Relaxed crystal structures

CdSiP2 (Pca21), relaxed in r2SCAN:
{"group": "Pca2_1", "cell": {"a": 6.613, "b": 8.01, "c": 12.81}, "sites": [["Cd", "4a", 0.8914, 0.3754, 0], ["Cd", "4a", 0.2323, 0.8721, 0.2507], ["Si", "4a", 0.8819, 0.8754, -0.0006], ["Si", "4a", 0.2384, 0.3754, 0.2499], ["P", "4a", 0.8714, 0.8536, 0.1763], ["P", "4a", 0.9145, 0.3982, 0.1987], ["P", "4a", 0.2521, 0.3534, 0.425], ["P", "4a", 0.291, 0.8963, 0.4484]]}

CdSiP2 (Pna21), relaxed in r2SCAN:
{"group": "Pna2_1", "cell": {"a": 6.607, "b": 8.032, "c": 19.182}, "sites": [["Cd", "4a", 0.707, 0.6261, 0], ["Cd", "4a", 0.0451, 0.1225, 0.1662], ["Cd", "4a", 0.4261, 0.6239, 0.3339], ["Si", "4a", 0.6961, 0.1251, -0.0006], ["Si", "4a", 0.0534, 0.6255, 0.1673], ["Si", "4a", 0.4244, 0.1252, 0.3324], ["P", "4a", 0.6843, 0.103, 0.1174], ["P", "4a", 0.7292, 0.6481, 0.133], ["P", "4a", 0.0662, 0.6028, 0.2844], ["P", "4a", 0.0992, 0.1483, 0.2982], ["P", "4a", 0.4366, 0.1034, 0.4494], ["P", "4a", 0.4758, 0.6459, 0.466]]}
